Relaxed surfaces of BeMg11HfSi11As24 (P1)

Miller indices refer to the conventional cell with roughly a = 10.7 Å, b = 11.7 Å, c = 10.7 Å, alpha = 106.0°, beta = 110.0°, gamma = 105.8°. A slab's termination, or an adsorbate's site, needn't be the most stable one. Unless it was free, the lattice is the bulk crystal's, which may come from another functional.

A (12-2) slab (72 As, 3 Be, 3 Hf, 33 Mg and 33 Si atoms), relaxed in r2SCAN with the first 48 atoms held:
144
Lattice="13.5584 0 0 4.8147 19.8761 0 0 0 25.8653" pbc="T T F"
As 13.602 4.459 11.744
As 15.287 11.12 11.714
As 9.512 14.332 11.657
As 16.915 17.741 11.736
As 6.227 1.37 11.77
As 7.692 7.964 11.788
Si 12.988 11.596 11.798
Mg 0.053 0.005 11.861
Si 3.857 1.682 11.914
Si 11.284 4.959 11.884
Mg 15.128 6.605 11.911
Si 5.37 8.344 11.899
Mg 9.141 10.101 11.879
Mg 16.744 13.269 11.875
Mg 10.826 16.539 11.949
Si 14.603 18.217 11.91
As 9.947 2.968 12.012
Be 7.615 3.31 11.956
As 4.167 6.322 12.024
As 11.684 9.646 11.981
Hf 7.053 14.935 11.98
As 13.399 16.191 12.049
As 5.734 12.771 12.108
As 7.457 19.51 12.085
As 3.369 3.033 13.77
As 10.938 6.289 13.805
As 12.597 12.876 13.762
As 14.17 19.495 13.841
Si 10.529 1.664 13.93
As 7.025 4.386 13.895
Si 4.729 4.946 13.853
Mg 8.358 6.643 13.938
Si 12.101 8.346 13.894
As 4.961 9.559 13.902
Mg 6.786 0.043 13.955
Mg 14.331 3.321 13.969
Mg 15.949 9.967 13.962
Mg 10.02 13.261 13.989
Si 13.793 14.898 13.979
Mg 4.073 16.565 13.998
As 12.851 1.192 14.079
As 14.377 7.88 14.058
Si 6.185 11.577 14.065
As 16.11 14.432 14.132
As 10.099 17.785 14.132
Si 7.796 18.27 14.099
As 8.503 11.142 14.167
As 6.676 16.189 14.208
As 9.934 2.899 7.286
As 5.4 12.631 7.336
As 13.074 16.045 7.267
As 7.089 19.297 7.282
As 4.176 5.956 7.365
As 11.786 9.554 7.439
Hf 7.576 3.484 7.685
As 9.694 14.493 7.739
As 17.207 17.805 7.68
As 6.437 1.21 7.837
As 14.208 4.425 7.752
As 8.27 7.745 7.816
As 15.407 11.105 7.813
Mg 3.813 1.355 8.039
Mg 11.552 4.728 8.043
Mg 14.595 18 8.022
Mg 5.63 7.987 8.112
Mg 7.028 14.589 8.081
Si 2.115 6.198 8.221
Si 9.68 9.631 8.249
Si 3.373 12.915 8.232
Si 11.097 16.328 8.234
Si 5.081 19.599 8.191
Be 13.093 11.201 8.303
As 8.704 11.296 9.517
As 13.008 1.339 9.64
Mg 10.354 1.841 9.636
As 14.774 7.846 9.587
As 16.217 14.618 9.627
Mg 6.066 11.682 9.72
Si 10.096 13.214 9.666
Mg 13.629 15.005 9.67
Si 17.47 16.642 9.7
As 10.298 17.927 9.731
Mg 7.687 18.316 9.695
Si 6.786 0.057 9.846
Si 14.351 3.287 9.817
Mg 4.659 4.969 9.815
Mg 12.187 8.333 9.755
Si 15.933 9.909 9.777
As 12.408 12.694 9.782
Si 8.396 6.652 9.931
As 6.196 16.189 9.937
As 3.109 2.849 10.017
As 7.275 4.547 10.01
As 10.709 6.212 10.011
As 4.7 9.506 9.967
As 13.906 19.455 10.012
As 9.912 2.844 15.845
As 4.138 6.074 15.822
As 11.485 9.526 15.825
As 5.654 12.995 15.893
As 13.022 16.081 15.857
As 7.1 19.552 15.927
Si 7.611 3.293 15.962
Si 13.511 0.024 16.065
Mg 3.689 1.839 16.126
Mg 11.299 5.04 16.12
Si 9.183 9.942 16.085
Mg 12.938 11.678 16.106
Si 3.291 13.318 16.096
Be 6.951 14.955 16.143
Si 10.705 16.556 16.063
As 6.283 1.335 16.22
Hf 1.677 6.704 16.186
As 7.945 7.921 16.239
Mg 5.359 8.333 16.217
As 15.574 11.319 16.233
As 9.324 14.581 16.211
Mg 14.456 18.248 16.16
As 13.87 4.52 16.329
As 17.077 17.881 16.265
Si 8.804 6.294 17.643
Si 10.274 12.956 17.606
Si 4.411 16.208 17.591
Si 11.928 19.559 17.634
Si 1.134 2.887 17.742
Si 2.791 9.718 17.726
Mg 7.907 17.853 17.692
Mg 10.667 1.359 17.818
Mg 4.803 4.602 17.828
Mg 12.238 8.112 17.841
Mg 6.337 11.404 17.813
Mg 13.876 14.636 17.798
As 7.438 4.415 18.024
As 8.951 11.084 18.127
As 16.514 14.456 18.122
As 10.531 17.717 18.1
As 13.294 1.052 18.177
As 14.859 8.069 18.343
As 6.497 15.762 18.272
As 12.303 12.691 18.485
As 3.176 2.702 18.609
As 10.812 6.056 18.56
As 4.832 9.428 18.571
As 13.929 19.285 18.56

A (12-2) slab (72 As, 3 Be, 3 Hf, 33 Mg and 33 Si atoms), relaxed in r2SCAN with the first 48 atoms held:
144
Lattice="13.5584 0 0 4.8147 19.8761 0 0 0 25.8166" pbc="T T F"
As 7.163 4.58 11.736
As 14.735 7.993 11.664
Si 2.537 9.907 11.747
As 8.746 11.25 11.699
As 10.405 17.837 11.657
Mg 4.594 5.004 11.849
Si 8.337 6.624 11.824
As 4.833 9.347 11.79
Mg 6.166 11.604 11.833
Si 9.909 13.307 11.789
As 16.328 14.52 11.796
Mg 10.624 1.65 11.893
Mg 12.139 8.282 11.864
Mg 13.757 14.927 11.856
Mg 7.828 18.222 11.884
Si 11.601 19.859 11.874
As 3.092 2.87 12.027
Si 14.348 3.355 11.994
As 10.659 6.153 11.973
As 12.185 12.84 11.953
Si 17.551 16.538 11.96
As 13.918 19.393 12.027
As 13.228 1.274 12.103
As 6.311 16.103 12.062
As 15.485 11.014 13.708
As 6.016 1.141 13.796
As 13.665 4.645 13.84
As 7.702 7.802 13.765
Si 5.403 8.278 13.85
As 9.329 14.423 13.788
As 17.015 17.928 13.821
Si 3.699 1.641 13.936
Mg 15.114 6.783 13.93
Mg 9.158 9.951 13.926
Mg 10.84 16.563 13.912
Mg 7.542 3.287 13.962
Si 11.343 5.026 13.951
As 4.098 6.328 14.033
Hf 13.026 11.617 14.032
Mg 3.24 13.221 14.001
Si 7.017 14.899 13.962
Si 14.645 18.24 13.965
Be 4.844 19.868 14.008
As 10.14 3.004 14.076
As 5.813 12.873 14.101
As 13.43 16.192 14.137
As 7.176 19.526 14.064
As 11.707 9.453 14.16
As 12.563 12.758 7.247
As 6.633 16.074 7.223
As 3.43 2.937 7.321
As 10.957 6.145 7.279
As 14.239 19.392 7.277
As 12.793 1.216 7.624
As 10.186 17.444 7.601
As 6.911 4.254 7.738
As 14.448 7.518 7.748
As 5.103 9.182 7.698
As 8.445 10.916 7.725
As 16.053 14.167 7.714
Mg 0.945 3.216 7.995
Mg 8.469 6.372 8.027
Mg 10.082 12.998 8.009
Mg 4.128 16.241 7.979
Mg 11.755 19.57 8.022
Si 7.901 17.688 8.085
Si 10.551 1.228 8.154
Si 4.637 4.573 8.226
Si 12.139 7.781 8.205
Mg 2.589 9.524 8.165
Si 13.751 14.405 8.151
Si 6.179 11.054 8.284
As 7.305 19.398 9.519
As 9.932 2.897 9.639
As 4.055 6.35 9.623
As 11.437 9.503 9.602
As 5.526 12.872 9.562
As 13.129 16.13 9.568
Mg 3.821 1.786 9.706
Mg 11.41 5.072 9.677
Mg 12.939 11.707 9.673
Mg 6.941 15.095 9.692
Si 10.8 16.562 9.695
Mg 14.582 18.324 9.682
Hf 13.543 0.067 9.806
Si 7.597 3.312 9.784
Si 1.663 6.642 9.798
Be 5.443 8.295 9.828
Si 9.081 9.914 9.754
Si 16.752 13.279 9.781
As 15.514 11.282 9.943
As 9.476 14.623 9.91
As 6.372 1.302 9.97
As 7.745 7.933 9.95
As 17.102 17.73 9.998
As 13.965 4.644 10.051
As 3.353 2.982 15.826
As 5 9.565 15.779
As 14.118 19.6 15.802
As 12.977 1.122 15.923
As 10.939 6.224 15.947
As 6.553 16.193 15.864
Si 10.645 1.643 15.954
Si 4.577 5.009 15.958
Si 7.748 18.232 16.001
Mg 14.355 3.392 16.065
Mg 8.393 6.709 16.068
Si 12.175 8.226 16.114
Mg 2.443 9.984 16.097
Si 6.183 11.583 16.053
Mg 17.575 16.739 16.126
As 10.096 17.846 16.12
Mg 6.749 0.185 16.165
As 6.876 4.551 16.177
As 8.535 11.233 16.217
As 12.557 12.972 16.162
Mg 9.991 13.427 16.193
Si 13.756 15.013 16.206
As 14.516 7.825 16.282
As 16.086 14.557 16.263
Be 13.154 11.35 17.538
Si 1.653 6.092 17.649
Si 9.322 9.557 17.613
Si 16.621 12.752 17.591
Si 10.702 16.193 17.634
Si 4.81 19.411 17.554
Mg 5.679 7.971 17.691
Mg 3.866 1.387 17.798
Mg 11.643 4.597 17.816
Mg 7.06 14.576 17.813
Mg 14.675 18.105 17.809
As 10.038 2.548 18.028
As 3.972 5.936 18.038
As 11.672 9.529 18.021
As 5.368 12.467 18.086
As 7.085 19.158 18.066
As 13.007 16.08 18.164
Hf 7.587 3.243 18.267
As 15.251 11.139 18.365
As 6.311 1.171 18.543
As 14.11 4.382 18.548
As 8.18 7.843 18.484
As 17.16 17.838 18.549
As 9.56 14.534 18.588

A (-221) slab (72 As, 3 Be, 3 Hf, 33 Mg and 33 Si atoms), relaxed in r2SCAN with the first 48 atoms held:
144
Lattice="13.5989 0 0 4.9387 19.9126 0 0 0 25.7609" pbc="T T F"
As 13.814 10.418 11.637
As 4.4 0.535 11.74
Si 14.346 3.204 11.727
As 12.077 3.837 11.685
As 7.802 13.729 11.671
Mg 10.647 1.652 11.785
Mg 4.655 4.984 11.808
As 2.043 5.141 11.841
Mg 12.237 8.325 11.845
Si 2.57 10.054 11.827
Si 10.107 13.267 11.832
As 15.504 17.012 11.791
Mg 7.899 18.282 11.818
As 5.321 18.731 11.793
Si 6.696 0.053 11.883
Si 8.401 6.644 11.876
As 6.073 7.189 11.882
Mg 6.242 11.629 11.857
As 3.681 12.126 11.934
Mg 13.896 14.953 11.865
Si 4.208 16.623 11.86
As 8.028 2.001 11.965
As 9.648 8.641 11.984
As 11.323 15.29 12.073
As 1.15 2.066 13.741
As 3.248 8.764 13.691
As 10.453 11.925 13.741
Si 0.019 0.013 13.837
As 8.876 5.326 13.773
Hf 1.723 6.683 13.848
As 4.597 15.316 13.793
As 12.115 18.632 13.776
Mg 3.73 1.814 13.884
Si 7.642 3.323 13.89
Mg 11.45 4.989 13.949
Be 5.52 8.314 13.879
Si 9.182 9.923 13.897
Mg 13.056 11.594 13.858
Si 16.869 13.347 13.906
Mg 7.168 14.931 13.886
Mg 14.698 18.277 13.923
As 11.303 0.475 14.036
As 6.811 10.209 13.987
Si 10.895 16.621 13.993
As 5.346 3.836 14.051
As 12.834 7.192 14.124
As 14.534 13.756 14.077
As 8.599 17.116 14.051
As 3.916 12.213 7.21
As 8.355 2.178 7.324
As 2.26 5.551 7.254
As 9.881 8.929 7.251
As 11.499 15.55 7.273
As 15.036 16.884 7.509
As 5.436 19.048 7.619
As 4.025 0.486 7.705
As 11.663 3.971 7.664
As 13.319 10.471 7.666
As 7.332 13.766 7.692
As 5.689 7.129 7.821
Mg 6.663 0.301 8.026
Mg 14.284 3.604 8.017
Mg 8.339 6.975 8.021
Mg 15.969 10.264 7.98
Mg 9.98 13.569 8.005
Si 13.54 15.225 8.105
Mg 17.65 16.922 8.075
Si 10.414 2.056 8.181
Si 4.261 5.29 8.185
Si 11.896 8.655 8.153
Si 5.911 11.938 8.154
Si 7.538 18.614 8.248
As 11.414 0.429 9.508
As 5.061 3.606 9.554
Mg 1.742 6.597 9.648
As 12.717 7.02 9.583
As 6.744 10.311 9.586
Mg 3.363 13.273 9.588
As 14.358 13.634 9.588
As 8.404 16.918 9.558
Si 3.731 1.623 9.739
Mg 7.705 3.256 9.653
Si 11.412 5.036 9.746
Mg 9.351 9.916 9.677
Si 13.118 11.622 9.71
Si 7.123 14.921 9.733
Mg 10.993 16.497 9.711
Hf 14.771 18.266 9.66
Be 0.107 -0.001 9.764
Si 5.462 8.318 9.842
As 1.356 1.909 9.873
As 3.161 8.791 9.945
As 10.806 12.067 9.938
As 9.081 5.458 9.955
As 4.83 15.381 9.966
As 12.277 18.736 10.01
As 8.308 2.094 15.779
As 9.828 8.799 15.85
As 3.934 12.133 15.798
As 5.648 18.722 15.772
As 2.397 5.321 15.866
As 5.848 7.11 15.896
Si 6.225 11.53 15.897
As 11.571 15.472 15.941
Si 10.606 1.64 15.995
Si 4.714 5.001 16.025
Si 12.128 8.358 16.046
Mg 2.554 9.921 16.007
Mg 10.166 13.236 16.03
Si 13.903 14.963 16.024
Si 7.988 18.342 15.981
As 4.256 0.47 16.093
Mg 0.885 3.234 16.127
Mg 8.439 6.598 16.065
As 7.547 13.477 16.056
Mg 4.324 16.502 16.134
Mg 11.764 19.881 16.066
As 11.879 3.648 16.233
As 13.494 10.309 16.184
As 15.257 16.907 16.16
Be 10.969 16.997 17.437
Si 5.045 8.638 17.499
Si 14.309 18.507 17.514
Si 3.464 2.043 17.59
Si 11.002 5.319 17.591
Si 12.706 11.99 17.599
Mg 13.43 0.32 17.695
Mg 15.061 6.918 17.668
Mg 9.04 10.379 17.7
Mg 7.549 3.56 17.752
Mg 16.799 13.644 17.773
As 8.677 17.003 17.78
As 10.752 0.454 18.031
As 12.425 7.139 18.039
As 6.403 10.491 18.002
As 4.938 3.841 18.076
As 14.134 13.806 18.067
Hf 7.268 14.892 18.168
As 12.215 18.613 18.34
As 3.043 8.851 18.434
As 1.448 2.227 18.528
As 8.984 5.594 18.479
As 10.672 12.257 18.481
As 4.898 15.475 18.454

A (11-1) slab (48 As, 2 Be, 2 Hf, 22 Mg and 22 Si atoms), relaxed in r2SCAN with the first 35 atoms held:
96
Lattice="12.3332 0 0 0.6366 13.5435 0 0 0 28.3042" pbc="T T F"
Mg 6.8 11.678 11.742
Si 1.006 2.899 11.919
As 6.578 0.691 11.953
As 1.508 5.2 12.218
As 8.912 10.263 12.211
Hf 8.121 7.839 12.312
As 2.903 1.635 12.525
Mg 2.982 12.632 12.489
Mg 9.541 3.9 12.775
As 10.05 6.427 13.163
Si 4.306 8.761 13.182
Si 10.964 0.073 13.268
As 11.548 2.348 13.349
As 4.858 11.041 13.377
Mg 5.768 4.965 13.662
Mg 0.465 9.709 13.848
As 6.173 7.552 13.987
As 0.978 12.231 14.098
Si 7.162 1.058 14.207
As 7.657 3.354 14.508
Si 1.933 5.865 14.46
As 2.438 8.166 14.484
As 9.717 13.314 14.685
Mg 9.157 10.76 14.768
Mg 3.386 1.991 15.057
As 3.737 4.576 15.26
Si 10.535 6.856 15.408
As 5.389 0.37 15.625
Si 5.399 11.623 15.588
As 11.019 9.153 15.651
Mg 11.906 2.993 15.854
As 12.43 5.542 15.935
Be 6.754 7.885 16.212
Si 1.576 12.62 16.337
As 7.166 10.201 16.38
As 2.169 9.069 7.791
As 3.4 5.581 7.952
As 6.879 0.531 8.067
Si 1.572 6.884 8.235
As 9.845 10.819 8.401
Si 4.209 12.376 8.361
Mg 2.896 3.097 8.523
Si 11.175 3.85 8.536
Si 7.716 11.825 8.603
Mg 4.715 8.295 8.695
As 11.741 6.25 8.795
As 4.569 1.02 8.905
Mg 9.875 8.215 9.029
As 5.822 10.789 9.26
As 0.574 2.395 9.638
As 7.468 7.237 9.805
Be 0.153 0.142 9.985
Si 1.895 9.855 9.997
As 2.398 12.181 9.984
As 9.297 3.57 10.103
Mg 8.433 1.092 10.168
Si 7.529 4.972 10.244
Mg 3.402 5.893 10.596
Si 10.536 10.95 10.668
As 3.564 8.469 10.994
As 11.171 13.205 10.963
As 5.462 4.281 11.093
Si 4.823 1.958 11.154
As 12.248 9.434 11.185
Mg 11.977 6.791 11.4
As 1.449 1.382 16.725
Si 8.076 4.142 16.722
As 8.559 6.484 16.729
As 3.457 11.307 16.9
Mg 2.679 8.768 17.081
Mg 9.469 0.264 17.228
Si 4.371 5.211 17.436
As 9.846 2.847 17.549
As 5.009 7.527 17.582
As 12.106 12.128 17.77
Si 11.569 9.782 17.913
As 7.53 13.366 17.893
As 6.128 3.748 18.033
Si 7.703 10.966 18.481
Mg 5.043 1.437 18.622
Mg 0.593 6.28 18.591
As 0.992 8.799 19.023
Hf 1.902 2.491 19.089
Mg 4.431 11.884 19.224
As 2.927 4.924 19.256
Mg 9.043 7.294 19.299
As 9.682 9.968 19.346
Si 10.899 3.773 19.415
Mg 1.162 13.448 19.476
Si 6.014 8.159 19.674
Mg 5.445 5.182 20.116
As 3.155 0.621 20.241
As 6.243 10.4 20.246
As 10.935 5.783 20.322
As 12.155 2.222 20.55
As 6.976 6.867 21.189

A (100) slab (48 As, 2 Be, 2 Hf, 22 Mg and 22 Si atoms), relaxed in r2SCAN with the first 54 atoms held:
96
Lattice="10.7611 0 0 -3.2357 11.2783 0 0 0 33.3714" pbc="T T F"
As 1.323 1.956 11.708
As -0.239 7.749 11.869
Mg 3.771 1.106 12.112
Mg 2.136 6.684 12.106
As 3.82 8.682 12.3
As 5.496 3.054 12.385
Si 7.625 2.104 12.846
Si 5.941 7.853 12.866
As 7.464 9.686 13.102
As 9.113 3.874 13.256
Si 0.567 3.16 13.63
Si -1.132 8.887 13.704
As 1.886 5.071 14.124
As 0.209 10.778 14.145
Mg 2.652 9.915 14.264
Mg 4.388 4.316 14.404
As 7.361 0.712 14.724
As 5.765 6.51 14.831
Mg 6.495 11.004 15.145
Mg 8.099 5.347 15.161
As 0.614 1.717 15.496
As -1.063 7.37 15.517
Si 1.085 6.428 15.903
Si 2.74 0.819 15.968
As 2.577 8.224 16.216
As 4.305 2.555 16.345
Si 6.515 1.777 16.641
Si 4.78 7.575 16.73
As 7.795 3.659 17.135
As 6.182 9.408 17.192
Mg -0.497 2.914 17.522
Mg -2.104 8.631 17.54
As 0.944 5.075 17.828
As -0.646 10.751 17.901
Mg 1.693 9.615 18.239
Mg 3.317 4.075 18.276
As 6.573 0.34 18.518
As 4.716 6.271 18.703
Hf 7.034 5.179 19.042
Si 5.423 10.643 19.042
As 10.208 1.117 19.454
As -1.927 6.933 19.482
Si 1.716 0.53 19.818
Si 0.268 6.202 19.784
As 3.027 2.44 20.307
As 1.682 8.019 20.319
Mg 5.482 1.564 20.55
Be 3.84 7.288 20.6
As 5.196 9.187 20.938
As 6.87 3.702 21.099
Mg 9.244 2.637 21.336
Mg 7.644 8.338 21.342
As 0.167 4.635 21.53
As -1.392 10.285 21.615
As 2.384 2.252 7.889
As 0.318 6.779 8.236
Si -0.997 11.268 8.176
As 4.397 9.309 8.316
As 6.315 3.871 8.444
Mg 4.852 1.773 8.732
Mg 2.928 7.174 8.682
Mg 8.464 2.857 9.323
As -0.28 4.669 9.329
Mg 6.527 8.37 9.302
Hf -0.163 8.997 9.592
As -2.445 10.314 9.688
Si 1.657 3.431 9.842
As 1.61 10.869 10.2
As 3.225 5.13 10.292
Si 3.859 10.154 10.41
Si 5.494 4.504 10.506
As 8.51 0.787 11.025
As 6.717 6.471 11.086
Mg -1.59 5.66 11.372
Be 10.651 0.113 11.456
Si 0.751 9.333 22.048
Si 2.235 3.774 22.112
As 3.816 5.59 22.367
As 2.186 11.144 22.54
Si 4.374 10.325 22.858
Si 5.969 4.743 23
As 9.088 0.826 23.237
As 7.449 6.594 23.418
Mg -0.813 5.834 23.639
Mg 0.864 0.318 23.684
Mg 2.983 7.381 24.027
As 0.461 8.1 24.041
As 1.752 2.728 24.202
Si 8.427 2.622 24.433
Mg 4.279 1.222 24.526
Si 6.802 8.428 24.628
As 6.191 3.302 24.915
As 4.609 9.152 24.915
As -0.396 3.716 25.203
Si -0.332 10.028 25.174
As -2.57 9.89 25.767
